Relaxed surfaces of Y3Si6N11 (P4bm)

Miller indices refer to the conventional cell with roughly a = 9.9 Å, c = 4.9 Å. A slab's termination, or an adsorbate's site, needn't be the most stable one. Unless it was free, the lattice is the bulk crystal's, which may come from another functional.

A (100) slab (44 N, 24 Si and 12 Y atoms), relaxed in r2SCAN:
80
Lattice="4.8465 0 0 0 9.8878 0 0 0 34.5447" pbc="T T F"
N 0.878 5.959 7.633
Si 2.428 5.683 8.044
N 3.306 1.352 8.267
Y 0.353 7.898 8.28
N 3.063 4.232 8.389
Si 4.806 1.292 8.89
N 3.239 6.985 8.853
Si 2.608 2.704 9.045
N 0.904 2.613 9.247
Y 0.019 4.759 9.691
N 0.485 9.849 9.764
Si 2.736 7.043 10.533
N 1.009 7.206 10.538
N 3.261 2.946 10.667
Si 0.356 8.746 11.021
N 3.323 5.678 11.409
N 3.528 8.367 11.352
Y 0.16 1.827 11.71
Si 2.733 4.106 11.824
N 1.016 4.197 12.05
N 1.021 9.121 12.558
Si 2.74 9.092 12.745
Y 0.034 6.686 12.881
N 3.34 0.764 13.071
N 3.541 3.473 13.262
Si 0.383 3.798 13.615
Si 2.755 2.093 14.014
N 1.034 2.244 14.021
N 3.32 8.032 13.979
Y 0.046 0.012 14.806
N 0.526 4.995 14.771
N 3.336 1.866 15.597
N 1.031 7.724 15.61
Si 2.747 7.839 15.575
Si 0.383 6.161 15.964
N 3.542 6.472 16.31
N 3.351 9.148 16.532
Y 0.113 3.182 16.619
Si 2.749 0.826 16.848
N 1.032 0.796 17.024
N 1.032 5.74 17.521
Si 2.749 5.77 17.696
Y 0.113 8.126 17.926
N 3.351 4.204 18.012
N 3.542 1.528 18.235
Si 0.383 1.217 18.581
N 1.031 2.78 18.935
N 3.336 6.81 18.947
Si 2.747 2.895 18.97
Y 0.046 4.956 19.739
N 0.526 0.051 19.773
Si 2.755 7.037 20.531
N 1.034 7.188 20.524
N 3.32 3.088 20.566
Si 0.383 8.742 20.93
N 3.541 8.416 21.283
N 3.34 5.708 21.474
Y 0.034 1.742 21.663
Si 2.74 4.148 21.8
N 1.021 4.177 21.986
N 1.016 9.141 22.495
Si 2.733 9.05 22.721
Y 0.16 6.771 22.835
N 3.323 0.734 23.136
N 3.528 3.423 23.192
Si 0.356 3.802 23.524
N 3.261 7.889 23.878
Si 2.736 2.099 24.012
N 1.009 2.262 24.006
N 0.485 4.905 24.781
Y 0.019 9.703 24.853
N 0.904 7.557 25.297
Si 2.608 7.648 25.499
N 3.239 2.041 25.692
Si 4.806 6.236 25.654
N 3.063 9.176 26.156
Y 0.353 2.955 26.264
N 3.306 6.296 26.278
Si 2.428 0.739 26.501
N 0.878 1.015 26.912

A (100) slab (66 N, 36 Si and 18 Y atoms), relaxed in r2SCAN with the first 50 atoms held:
120
Lattice="4.8465 0 0 0 9.8878 0 0 0 44.4325" pbc="T T F"
N 3.501 6.458 16.314
Y 0.047 3.135 16.61
N 3.297 9.108 16.592
Si 2.703 0.793 16.857
N 0.986 0.787 17.007
N 0.986 5.731 17.538
Si 2.703 5.737 17.688
Y 0.047 8.079 17.935
N 3.297 4.164 17.953
N 3.501 1.514 18.231
Si 0.341 1.179 18.565
N 0.986 2.737 18.957
Si 2.703 2.888 18.951
N 3.297 6.735 18.965
N 0.479 0 19.744
Y 4.837 4.944 19.744
N 3.297 3.152 20.524
Si 2.703 7 20.537
N 0.986 7.15 20.531
Si 0.341 8.709 20.923
N 3.501 8.374 21.258
N 3.297 5.724 21.536
Y 0.047 1.809 21.553
Si 2.703 4.151 21.8
N 0.986 4.157 21.951
N 0.986 9.101 22.482
Si 2.703 9.095 22.632
N 3.297 0.78 22.897
Y 0.047 6.753 22.879
N 3.501 3.43 23.175
Si 0.341 3.765 23.509
Si 2.703 2.056 23.895
N 0.986 2.207 23.901
N 3.297 8.096 23.909
Y 4.837 0 24.688
N 0.479 4.944 24.688
N 3.297 1.792 25.468
N 0.986 7.681 25.475
Si 2.703 7.832 25.481
Si 0.341 6.123 25.867
N 3.501 6.458 26.202
Y 0.047 3.135 26.497
N 3.297 9.108 26.48
Si 2.703 0.793 26.744
N 0.986 0.787 26.895
N 0.986 5.731 27.426
Si 2.703 5.737 27.576
N 3.297 4.164 27.841
Y 0.047 8.079 27.823
N 3.501 1.514 28.119
N 0.836 5.939 7.643
Si 2.386 5.663 8.053
N 3.265 1.331 8.275
Y 0.31 7.878 8.29
N 3.023 4.212 8.393
Si 4.766 1.271 8.898
N 3.196 6.963 8.865
Si 2.568 2.685 9.052
N 0.864 2.592 9.254
Y 4.822 4.739 9.701
N 0.441 9.828 9.775
Si 2.693 7.02 10.544
N 0.965 7.184 10.548
N 3.223 2.931 10.672
Si 0.312 8.723 11.031
N 3.28 5.659 11.424
N 3.485 8.341 11.365
Y 0.122 1.807 11.712
Si 2.691 4.086 11.833
N 0.974 4.175 12.056
N 0.977 9.096 12.569
Si 2.695 9.075 12.75
Y 4.834 6.67 12.897
N 3.297 0.748 13.052
N 3.498 3.451 13.272
Si 0.341 3.776 13.619
Si 2.711 2.064 14.01
N 0.991 2.22 14.024
N 3.279 8.036 14.001
N 0.482 4.969 14.78
Y 4.844 9.873 14.81
N 3.297 1.803 15.586
N 0.985 7.698 15.61
Si 2.699 7.824 15.593
Si 0.341 6.134 15.973
Si 0.341 1.19 28.46
N 0.985 2.754 28.822
Si 2.699 2.88 28.84
N 3.297 6.747 28.847
Y 4.844 4.929 29.623
N 0.482 0.025 29.653
N 3.279 3.093 30.432
Si 2.711 7.007 30.423
N 0.991 7.164 30.409
Si 0.341 8.72 30.813
N 3.498 8.395 31.161
N 3.297 5.692 31.38
Y 4.834 1.726 31.535
Si 2.695 4.131 31.683
N 0.977 4.152 31.864
N 0.974 9.119 32.376
Si 2.691 9.03 32.6
Y 0.122 6.751 32.721
N 3.28 0.715 33.009
N 3.485 3.397 33.067
Si 0.312 3.779 33.402
N 3.223 7.875 33.761
Si 2.693 2.076 33.889
N 0.965 2.24 33.884
N 0.441 4.885 34.657
Y 4.822 9.683 34.732
N 0.864 7.536 35.178
Si 2.568 7.629 35.381
Si 4.766 6.215 35.535
N 3.196 2.019 35.568
N 3.023 9.156 36.04
Y 0.31 2.934 36.143
N 3.265 6.275 36.157
Si 2.386 0.719 36.38
N 0.836 0.995 36.79
